Relaxed surfaces of LiPt2Al (I4/mmm)

Miller indices refer to the conventional cell with roughly a = 4.0 Å, c = 6.5 Å. A slab's termination, or an adsorbate's site, needn't be the most stable one. Unless it was free, the lattice is the bulk crystal's, which may come from another functional.

A (112) slab (4 Al, 4 Li and 8 Pt atoms), relaxed in RPBE:
16
Lattice="4.392 0 0 0 5.8352 0 0 0 20.7624" pbc="T T F"
Li 0.394 0 6.591
Pt 2.59 1.485 7.234
Al 0.395 2.918 7.158
Pt 2.59 4.351 7.234
Al 2.586 0 9.324
Pt 0.392 1.436 9.288
Li 2.588 2.918 9.313
Pt 0.392 4.4 9.288
Li 0.382 0 11.449
Al 0.384 2.918 11.439
Pt 2.578 1.482 11.475
Pt 2.578 4.353 11.475
Pt 0.379 1.433 13.529
Pt 0.379 4.402 13.529
Al 2.574 0 13.604
Li 2.575 2.918 14.172

A (112) slab with O added as an adsorbate (8 Al, 8 Li, 1 O and 16 Pt atoms), relaxed in RPBE with the first 16 atoms held:
33
Lattice="4.392 5.8352 0 -4.392 5.8352 0 0 0 20.7624" pbc="T T F"
Li -3.998 5.835 5.341
Li 0.394 5.835 5.341
Al 0.395 2.918 5.908
Al 0.395 8.753 5.908
Pt -1.802 4.351 5.984
Pt 2.59 4.351 5.984
Pt -1.802 7.32 5.984
Pt 2.59 7.32 5.984
Pt 0.392 1.436 8.038
Pt 0.392 4.4 8.038
Pt 0.392 7.271 8.038
Pt 0.392 10.235 8.038
Li -1.804 2.918 8.063
Al -1.806 5.835 8.074
Al 2.586 5.835 8.074
Li -1.804 8.753 8.063
Al 0.267 2.918 10.184
Pt -1.893 4.351 10.223
Pt 2.461 4.365 10.232
Li -4.121 5.818 10.193
Li 0.273 5.838 10.196
Pt -1.94 7.335 10.214
Al 0.28 8.763 10.154
Pt 2.457 7.283 10.279
Pt 0.167 7.33 12.238
Pt 0.211 1.395 12.268
Pt 0.062 4.415 12.27
Al -2.015 5.862 12.328
Pt 0.299 10.189 12.266
Al 2.489 5.79 12.476
Li -1.971 2.9 12.914
Li -2.026 8.818 13.261
O 1.678 4.674 13.599

A (112) slab (8 Al, 8 Li and 16 Pt atoms), relaxed in RPBE with the first 16 atoms held:
32
Lattice="4.392 5.8352 0 -4.392 5.8352 0 0 0 20.7624" pbc="T T F"
Li -3.998 5.835 5.341
Li 0.394 5.835 5.341
Al 0.395 2.918 5.908
Al 0.395 8.753 5.908
Pt -1.802 4.351 5.984
Pt 2.59 4.351 5.984
Pt -1.802 7.32 5.984
Pt 2.59 7.32 5.984
Pt 0.392 1.436 8.038
Pt 0.392 4.4 8.038
Pt 0.392 7.271 8.038
Pt 0.392 10.235 8.038
Li -1.804 2.918 8.063
Al -1.806 5.835 8.074
Al 2.586 5.835 8.074
Li -1.804 8.753 8.063
Al 0.398 2.918 10.189
Pt -1.797 4.354 10.227
Pt 2.595 4.354 10.227
Li -3.994 5.835 10.197
Li 0.398 5.835 10.197
Pt -1.797 7.316 10.227
Pt 2.595 7.316 10.227
Al 0.398 8.753 10.189
Pt 0.4 1.432 12.278
Pt 0.401 4.403 12.279
Pt 0.401 7.266 12.279
Pt 0.401 10.238 12.278
Al -1.795 5.835 12.363
Al 2.597 5.835 12.363
Li -1.796 2.917 12.935
Li -1.795 8.752 12.936

A (112) slab with CO added as an adsorbate (8 Al, 1 C, 8 Li, 1 O and 16 Pt atoms), relaxed in RPBE with the first 16 atoms held:
34
Lattice="4.392 5.8352 0 -4.392 5.8352 0 0 0 20.7624" pbc="T T F"
Li -3.998 5.835 5.341
Li 0.394 5.835 5.341
Al 0.395 2.918 5.908
Al 0.395 8.753 5.908
Pt -1.802 4.351 5.984
Pt 2.59 4.351 5.984
Pt -1.802 7.32 5.984
Pt 2.59 7.32 5.984
Pt 0.392 1.436 8.038
Pt 0.392 4.4 8.038
Pt 0.392 7.271 8.038
Pt 0.392 10.235 8.038
Li -1.804 2.918 8.063
Al -1.806 5.835 8.074
Al 2.586 5.835 8.074
Li -1.804 8.753 8.063
Al 0.389 2.918 10.192
Pt -1.781 4.353 10.232
Pt 2.559 4.354 10.233
Li -4.003 5.838 10.183
Li 0.389 5.832 10.183
Pt -1.833 7.317 10.233
Pt 2.611 7.317 10.232
Al 0.389 8.753 10.2
Pt 0.39 7.202 12.255
Pt 0.39 10.303 12.255
Pt 0.391 1.482 12.429
Pt 0.391 4.353 12.429
Al -1.806 5.835 12.361
Al 2.586 5.835 12.361
Li -1.942 2.918 12.877
Li -1.668 8.753 12.881
C 0.384 2.918 13.905
O 0.378 2.918 15.093

A (112) slab with CO added as an adsorbate (8 Al, 1 C, 8 Li, 1 O and 16 Pt atoms), relaxed in RPBE with the first 16 atoms held:
34
Lattice="4.392 5.8352 0 -4.392 5.8352 0 0 0 20.7624" pbc="T T F"
Li -3.998 5.835 5.341
Li 0.394 5.835 5.341
Al 0.395 2.918 5.908
Al 0.395 8.753 5.908
Pt -1.802 4.351 5.984
Pt 2.59 4.351 5.984
Pt -1.802 7.32 5.984
Pt 2.59 7.32 5.984
Pt 0.392 1.436 8.038
Pt 0.392 4.4 8.038
Pt 0.392 7.271 8.038
Pt 0.392 10.235 8.038
Li -1.804 2.918 8.063
Al -1.806 5.835 8.074
Al 2.586 5.835 8.074
Li -1.804 8.753 8.063
Al 0.385 2.905 10.179
Pt -1.814 4.349 10.215
Pt 2.581 4.349 10.215
Li -4.008 5.844 10.185
Li 0.384 5.836 10.207
Al 0.384 8.772 10.191
Pt -1.748 7.315 10.26
Pt 2.516 7.315 10.262
Pt 0.382 1.428 12.261
Pt 0.38 4.394 12.26
Al -1.844 5.807 12.334
Al 2.605 5.806 12.335
Pt 0.381 10.267 12.289
Pt 0.378 7.299 12.509
Li -1.762 2.933 12.85
Li -1.866 8.768 12.848
C 0.391 7.733 14.343
O 0.396 7.916 15.492
